Relaxed point defects in BaSm5Al3Si9ON20 (P1)

Each is one defect in a periodic cell, named by the atoms that it adds and removes. Nearby atoms may have rearranged, and its site needn't be the most stable one. Unless it was free, the lattice is the bulk crystal's, which may come from another functional.

One interstitial O atom (Al6Ba2N40O3Si18Sm10, charge -2), loosely relaxed in r2SCAN:
79
Lattice="0.0232 4.7631 -8.2443 6.0986 -9.5139 -0.0011 -6.1661 -4.7451 -8.2446" pbc="T T T"
N -3.065 -4.779 -16.341
N -1.281 -7.039 -15.193
N -4.642 -2.985 -14.731
Si -0.101 -6.427 -14.153
N -0.501 -4.775 -13.78
Sm -3.039 -4.719 -13.671
N -4.838 -0.127 -13.603
Al -4.585 -1.918 -13.282
Si -1.519 -1.838 -13.234
Si -0.007 -9.06 -12.665
N -0.104 -7.283 -12.565
N -2.976 -2.346 -12.489
N -0.066 -2.442 -12.32
N 1.551 -4.877 -12.013
Si -0.045 -4.245 -11.944
N -4.661 -4.755 -11.679
Al 1.544 -6.622 -11.587
Si -1.625 -6.775 -11.546
N -1.506 -5.089 -11.433
N 0.408 -9.547 -11.016
Sm -3.015 -0.031 -11.027
Si -0.059 -11.197 -10.597
Si 0.074 -1.867 -10.557
Sm -2.964 -3.58 -10.294
O 0.248 -3.634 -10.273
Sm 2.804 -3.612 -10.326
N -1.529 -7.721 -10.097
N -1.462 1.809 -10.068
N -1.534 -1.655 -10.008
N 1.27 -7.198 -9.858
Si 0.035 -8.349 -9.779
Si 0.087 1.126 -9.785
N 1.555 -1.713 -9.584
N -4.875 -2.14 -9.525
Al -1.603 -10.589 -8.292
N -0.009 -9.348 -8.283
Sm 3.014 -7.147 -8.285
O -2.989 -4.763 -8.262
O 3.082 -4.782 -8.281
Al -1.564 -1.027 -8.329
N -3.171 -0.117 -8.314
Si 1.482 -10.526 -8.214
Sm -3.145 -7.137 -8.232
N 0.034 0.212 -8.235
Si 1.618 -0.873 -8.129
Ba -0.079 -4.913 -7.988
N -1.313 -2.197 -6.939
Si -0.075 -8.384 -6.743
Si -0.029 1.177 -6.728
N 1.44 -11.23 -6.637
N 1.476 -7.732 -6.573
N -1.323 -7.196 -6.612
N 4.786 -7.207 -6.568
N 1.481 -1.685 -6.61
Sm -3.1 -3.574 -6.227
Sm 3.055 -3.581 -6.208
Si -0.087 -1.675 -5.913
Sm 3 -9.5 -5.559
N -0.474 -0.013 -5.501
N 1.253 -4.876 -5.416
Al 1.503 -6.677 -5.093
Si 4.541 -6.622 -4.946
N -1.522 -4.884 -4.878
N 4.606 -4.923 -4.786
Si 0.022 -4.293 -4.413
N -0.071 -2.485 -4.304
N 3.08 -7.136 -4.244
N -2.971 -2.421 -4.054
N 3.084 -2.443 -4.076
N 6.037 -7.261 -3.96
Si -0.064 0.455 -3.856
Al 1.551 -1.836 -3.268
Si -1.551 -1.965 -3.24
N 4.772 -9.784 -2.93
N 0.398 -4.796 -2.804
Sm 2.991 -4.839 -2.692
N 4.557 -6.58 -1.713
N 1.316 -2.503 -1.576
Ba 5.985 -9.411 -0.122

One interstitial O atom (Al6Ba2N40O3Si18Sm10), loosely relaxed in r2SCAN:
79
Lattice="0.0232 4.7631 -8.2443 6.0986 -9.5139 -0.0011 -6.1661 -4.7451 -8.2446" pbc="T T T"
N -1.376 -6.902 -15.184
O -4.761 -0.201 -14.861
N -4.636 -3.077 -14.678
Si -0.131 -6.393 -14.18
N -0.51 -4.721 -13.79
Sm -3.102 -4.746 -13.739
N -4.797 -0.17 -13.375
Al -4.588 -2.036 -13.209
Si -1.536 -1.809 -13.223
Si -0.076 -8.967 -12.607
N -0.108 -7.201 -12.561
N -2.956 -2.379 -12.495
N -3.044 -7.043 -12.3
Si -0.081 -4.24 -12.159
N -0.057 -2.441 -12.23
N 1.487 -4.727 -11.787
N -4.681 -4.705 -11.748
Si -1.601 -6.658 -11.475
Al 1.527 -6.531 -11.532
N -1.325 -4.974 -11.236
N 0.387 -9.486 -11.016
Sm -3.058 0.023 -11.014
Si -0.065 -11.147 -10.61
Si 0 -1.611 -10.628
Sm -3.055 -3.552 -10.311
Sm 2.983 -3.53 -10.349
N -1.547 -7.662 -10.073
N -1.495 1.836 -10.098
N -1.562 -1.684 -10.025
Si 0.016 -8.288 -9.756
N 1.262 -7.161 -9.833
Si 0.07 1.222 -9.761
N -4.894 -2.078 -9.534
N 1.251 -2.057 -9.532
O -2.705 -4.707 -8.372
Al -1.663 -10.505 -8.329
N 2.911 -9.597 -8.329
N -0.044 -9.295 -8.278
Sm 3.002 -7.108 -8.263
O 3.093 -4.721 -8.291
Al -1.599 -1.015 -8.342
N 2.949 -0.053 -8.337
N -0.002 0.223 -8.271
Si 1.46 -10.482 -8.207
Sm -3.228 -6.993 -8.164
Ba -0.071 -4.77 -8.228
Si 1.505 -0.95 -8.202
N -1.319 -2.186 -6.97
Si -0.075 -8.31 -6.77
Si -0.041 1.173 -6.744
N 1.413 -11.177 -6.628
N 4.807 -7.173 -6.591
N -1.312 -7.134 -6.606
N 1.457 -1.671 -6.632
N 1.485 -7.729 -6.53
Sm -3.061 -3.544 -6.239
Sm 3.029 -3.546 -6.232
Si -0.112 -1.66 -5.93
Sm 2.988 -9.472 -5.52
N -0.53 -0.003 -5.529
N 1.263 -4.843 -5.378
Al 1.525 -6.638 -5.08
Si 4.555 -6.577 -4.984
N -1.527 -4.864 -4.788
N 4.608 -4.863 -4.836
Si 0.022 -4.24 -4.418
N 3.108 -7.086 -4.258
N -0.086 -2.452 -4.312
N -3.02 -2.315 -4.078
N 6.02 -7.231 -3.963
Si -0.092 0.484 -3.9
Si -1.578 -1.931 -3.264
Al 1.538 -1.769 -3.269
N 4.747 -9.749 -2.98
N 0.447 -4.716 -2.774
Sm 3.034 -4.718 -2.721
N 4.547 -6.5 -1.743
N 1.266 -2.378 -1.56
Ba 5.857 -9.373 -0.267

One interstitial O atom (Al6Ba2N40O3Si18Sm10, charge -1, atomic moments summing to 0.7 μB), loosely relaxed in r2SCAN:
79
Lattice="0.0232 4.7631 -8.2443 6.0986 -9.5139 -0.0011 -6.1661 -4.7451 -8.2446" pbc="T T T"
N -3.078 -4.782 -16.346
N -1.29 -7.013 -15.183
N -4.637 -2.988 -14.733
Si -0.094 -6.428 -14.146
N -0.466 -4.772 -13.762
Sm -3.035 -4.716 -13.682
N -4.838 -0.128 -13.606
Al -4.585 -1.917 -13.285
Si -1.522 -1.845 -13.231
Si -0.002 -9.058 -12.667
N -0.099 -7.282 -12.563
N -2.979 -2.341 -12.482
N -3.076 -7.186 -12.324
N -0.069 -2.445 -12.315
N 1.558 -4.875 -12
Si -0.036 -4.244 -11.942
N -4.661 -4.762 -11.683
Si -1.617 -6.775 -11.551
Al 1.549 -6.624 -11.584
N -1.502 -5.086 -11.44
N 0.411 -9.544 -11.017
Sm -3.016 -0.035 -11.025
Si -0.057 -11.194 -10.602
Si 0.057 -1.87 -10.563
Sm -2.974 -3.587 -10.299
O 0.234 -3.631 -10.258
Sm 2.816 -3.618 -10.339
N -1.527 -7.719 -10.102
N -1.46 1.824 -10.062
N -1.545 -1.665 -9.999
N 1.272 -7.199 -9.856
Si 0.037 -8.347 -9.778
Si 0.078 1.127 -9.776
N 1.551 -1.696 -9.61
N -4.877 -2.138 -9.526
Al -1.603 -10.577 -8.295
N 2.924 -9.624 -8.31
N -0.008 -9.345 -8.281
Sm 3.015 -7.12 -8.281
O -2.984 -4.763 -8.275
O 3.089 -4.752 -8.277
Al -1.571 -1.025 -8.324
Si 1.479 -10.525 -8.214
Sm -3.139 -7.125 -8.232
N 0.029 0.21 -8.234
Si 1.605 -0.87 -8.137
Ba -0.087 -4.934 -7.982
N -1.323 -2.191 -6.935
Si -0.069 -8.382 -6.743
Si -0.026 1.176 -6.728
N 1.438 -11.236 -6.641
N 1.476 -7.721 -6.57
N -1.338 -7.223 -6.602
N 4.785 -7.217 -6.567
N 1.471 -1.704 -6.63
Sm -3.101 -3.588 -6.234
Sm 3.057 -3.58 -6.199
Si -0.091 -1.681 -5.915
Sm 2.997 -9.503 -5.555
N -0.463 -0.017 -5.502
N 1.271 -4.873 -5.38
Al 1.508 -6.68 -5.082
Si 4.547 -6.623 -4.95
N -1.515 -4.89 -4.893
N 4.612 -4.921 -4.793
Si 0.016 -4.29 -4.416
N -0.073 -2.486 -4.304
N 3.087 -7.133 -4.242
N -2.968 -2.426 -4.057
N 6.039 -7.262 -3.961
Si -0.062 0.458 -3.859
Al 1.553 -1.842 -3.278
Si -1.551 -1.962 -3.242
N 4.773 -9.78 -2.935
N 0.341 -4.805 -2.794
Sm 3.008 -4.839 -2.725
N 4.556 -6.566 -1.716
N 1.327 -2.529 -1.594
Ba 5.983 -9.43 -0.083

One interstitial O atom (Al6Ba2N40O3Si18Sm10), loosely relaxed in HSE06:
79
Lattice="0.0232 4.7631 -8.2443 6.0986 -9.5139 -0.0011 -6.1661 -4.7451 -8.2446" pbc="T T T"
N -1.379 -6.906 -15.182
O -4.756 -0.176 -14.847
N -4.634 -3.074 -14.68
Si -0.134 -6.388 -14.18
N -0.52 -4.719 -13.79
Sm -3.116 -4.739 -13.732
N -4.8 -0.163 -13.388
Al -4.585 -2.031 -13.207
Si -1.533 -1.813 -13.219
Si -0.077 -8.971 -12.604
N -0.113 -7.202 -12.563
N -2.953 -2.386 -12.492
N -3.04 -7.046 -12.307
Si -0.083 -4.242 -12.16
N -0.06 -2.443 -12.228
N -4.674 -4.703 -11.757
N 1.49 -4.724 -11.792
Si -1.597 -6.661 -11.483
Al 1.53 -6.532 -11.533
N -1.328 -4.975 -11.236
N 0.399 -9.489 -11.016
Sm -3.048 0.02 -11.011
Si -0.064 -11.146 -10.607
Si 0 -1.61 -10.628
Sm -3.053 -3.549 -10.314
N -1.546 -7.672 -10.085
N -1.496 1.827 -10.104
N -1.567 -1.679 -10.03
Si 0.02 -8.293 -9.761
N 1.266 -7.163 -9.83
Si 0.073 1.22 -9.765
N -4.896 -2.083 -9.53
N 1.25 -2.061 -9.532
O -2.717 -4.719 -8.386
Al -1.667 -10.506 -8.329
N 2.908 -9.591 -8.335
N -0.042 -9.293 -8.278
Sm 2.997 -7.117 -8.263
O 3.103 -4.721 -8.291
Al -1.603 -1.014 -8.342
N 2.945 -0.048 -8.348
N 0 0.224 -8.271
Si 1.457 -10.477 -8.208
Sm -3.225 -7.003 -8.171
Ba -0.091 -4.77 -8.222
Si 1.501 -0.946 -8.204
N -1.321 -2.191 -6.967
Si -0.076 -8.31 -6.768
Si -0.043 1.173 -6.741
N 1.415 -11.165 -6.624
N 4.804 -7.175 -6.59
N -1.312 -7.132 -6.606
N 1.46 -1.662 -6.63
N 1.489 -7.733 -6.529
Sm -3.062 -3.537 -6.229
Sm 3.028 -3.543 -6.227
Si -0.112 -1.657 -5.932
Sm 2.976 -9.462 -5.514
N -0.538 -0.002 -5.529
N 1.266 -4.839 -5.382
Al 1.528 -6.638 -5.079
Si 4.556 -6.582 -4.977
N -1.529 -4.866 -4.781
N 4.603 -4.867 -4.828
Si 0.024 -4.243 -4.417
N 3.11 -7.098 -4.254
N -0.088 -2.453 -4.314
N -3.015 -2.312 -4.085
N 6.018 -7.232 -3.961
Si -0.091 0.481 -3.901
Si -1.573 -1.932 -3.268
Al 1.542 -1.771 -3.27
N 4.753 -9.75 -2.972
N 0.458 -4.718 -2.774
Sm 3.046 -4.718 -2.714
Sm 2.961 -8.291 -2.108
N 4.543 -6.498 -1.747
N 1.273 -2.383 -1.559
Ba 5.857 -9.37 -0.257

One interstitial O atom (Al6Ba2N40O3Si18Sm10, charge -1, atomic moments summing to 0.7 μB), loosely relaxed in HSE06:
79
Lattice="0.0232 4.7631 -8.2443 6.0986 -9.5139 -0.0011 -6.1661 -4.7451 -8.2446" pbc="T T T"
N -1.308 -7.001 -15.191
N -4.63 -3.013 -14.736
Si -0.107 -6.417 -14.155
N -0.5 -4.765 -13.759
Sm -3.04 -4.707 -13.636
N -4.837 -0.13 -13.617
Al -4.58 -1.924 -13.292
Si -1.523 -1.848 -13.236
Si 0.004 -9.057 -12.668
N -0.102 -7.276 -12.569
N -2.975 -2.365 -12.492
N -3.056 -7.157 -12.326
N -0.071 -2.452 -12.317
N 1.569 -4.87 -12.013
Si -0.025 -4.247 -11.973
N -4.648 -4.753 -11.705
Al 1.555 -6.623 -11.59
Si -1.598 -6.757 -11.539
N -1.458 -5.066 -11.371
N 0.426 -9.544 -11.022
Sm -3.016 -0.03 -11.027
Si -0.061 -11.19 -10.608
Si 0.034 -1.865 -10.587
Sm 2.868 -3.633 -10.367
Sm -3.006 -3.582 -10.291
O 0.34 -3.576 -10.219
N -1.525 -7.733 -10.109
N -1.465 1.78 -10.08
N -1.558 -1.672 -10.02
N 1.278 -7.199 -9.857
Si 0.044 -8.35 -9.784
Si 0.091 1.126 -9.78
N 1.502 -1.72 -9.578
N -4.898 -2.146 -9.523
Al -1.616 -10.576 -8.315
N 2.914 -9.629 -8.325
N -0.016 -9.343 -8.282
Sm 3.008 -7.15 -8.288
O -3.035 -4.759 -8.265
O 3.055 -4.762 -8.287
Al -1.584 -1.037 -8.336
Si 1.467 -10.526 -8.217
Sm -3.15 -7.131 -8.246
N 3.054 -0.036 -8.192
N 0.03 0.208 -8.23
Si 1.573 -0.835 -8.084
Ba -0.062 -4.942 -8.013
N -1.324 -2.203 -6.941
Si -0.075 -8.381 -6.743
Si -0.032 1.176 -6.719
N 1.433 -11.231 -6.639
N 1.478 -7.731 -6.574
N -1.333 -7.205 -6.617
N 4.794 -7.201 -6.577
N 1.471 -1.697 -6.614
Sm -3.094 -3.578 -6.215
Sm 3.063 -3.574 -6.213
Si -0.103 -1.684 -5.91
Sm 2.988 -9.505 -5.574
N -0.483 -0.02 -5.502
N 1.294 -4.87 -5.378
Al 1.521 -6.682 -5.091
Si 4.554 -6.626 -4.953
N -1.503 -4.895 -4.86
N 4.611 -4.919 -4.787
Si 0.041 -4.303 -4.401
N -0.067 -2.496 -4.3
N 3.096 -7.144 -4.246
N -2.963 -2.425 -4.064
N 6.037 -7.265 -3.966
Si -0.062 0.451 -3.86
Al 1.559 -1.833 -3.27
Si -1.544 -1.977 -3.243
N 4.783 -9.793 -2.924
N 0.424 -4.825 -2.774
Sm 3.064 -4.803 -2.773
N 4.538 -6.538 -1.749
N 1.311 -2.498 -1.578
Ba 6.029 -9.42 -0.079

One interstitial O atom (Al6Ba2N40O3Si18Sm10, charge -2), relaxed in HSE06:
79
Lattice="0.0232 4.7631 -8.2443 6.0986 -9.5139 -0.0011 -6.1661 -4.7451 -8.2446" pbc="T T T"
N -3.064 -4.769 -16.34
N -1.285 -7.04 -15.186
N -4.637 -2.988 -14.731
Si -0.104 -6.421 -14.149
N -0.509 -4.771 -13.771
Sm -3.047 -4.715 -13.667
N -4.836 -0.121 -13.605
Al -4.582 -1.916 -13.282
Si -1.516 -1.839 -13.231
Si -0.006 -9.061 -12.663
N -0.109 -7.283 -12.563
N -2.973 -2.355 -12.486
N -0.067 -2.443 -12.318
N 1.549 -4.876 -12.015
Si -0.05 -4.245 -11.935
N -4.657 -4.753 -11.692
Si -1.627 -6.776 -11.55
Al 1.547 -6.625 -11.586
N -1.517 -5.087 -11.433
N 0.42 -9.547 -11.017
Sm -2.999 -0.035 -11.022
Si -0.061 -11.193 -10.597
Si 0.085 -1.871 -10.554
Sm -2.975 -3.582 -10.303
O 0.258 -3.632 -10.273
Sm 2.805 -3.609 -10.336
N -1.531 -7.73 -10.104
N -1.463 1.797 -10.074
N -1.53 -1.661 -10.013
N 1.275 -7.202 -9.853
Si 0.037 -8.351 -9.782
Si 0.092 1.121 -9.789
N 1.569 -1.709 -9.583
N -4.881 -2.141 -9.524
Al -1.604 -10.586 -8.288
N -0.004 -9.345 -8.282
Sm 3.007 -7.158 -8.283
O -2.996 -4.757 -8.269
O 3.058 -4.782 -8.284
Al -1.565 -1.028 -8.331
N -3.173 -0.114 -8.321
Si 1.479 -10.522 -8.214
Sm -3.146 -7.142 -8.229
N 0.039 0.213 -8.235
Si 1.619 -0.863 -8.127
Ba -0.081 -4.912 -7.998
N -1.315 -2.202 -6.938
Si -0.073 -8.385 -6.738
Si -0.029 1.178 -6.727
N 1.44 -11.223 -6.634
N 1.483 -7.739 -6.571
N -1.317 -7.192 -6.614
N 4.786 -7.205 -6.568
N 1.483 -1.677 -6.606
Sm -3.096 -3.576 -6.221
Sm 3.053 -3.578 -6.196
Si -0.089 -1.672 -5.915
Sm 2.988 -9.494 -5.555
N -0.482 -0.011 -5.504
N 1.257 -4.87 -5.419
Al 1.506 -6.676 -5.094
Si 4.542 -6.624 -4.942
N -1.523 -4.885 -4.872
N 4.602 -4.923 -4.776
Si 0.024 -4.296 -4.412
N -0.075 -2.486 -4.306
N 3.082 -7.144 -4.24
N -2.969 -2.426 -4.06
N 3.083 -2.445 -4.082
N 6.033 -7.263 -3.959
Si -0.066 0.452 -3.859
Al 1.552 -1.837 -3.268
Si -1.549 -1.969 -3.243
N 4.772 -9.788 -2.933
N 0.411 -4.801 -2.806
Sm 2.999 -4.845 -2.68
N 4.551 -6.566 -1.717
N 1.323 -2.508 -1.572
Ba 5.97 -9.394 -0.135
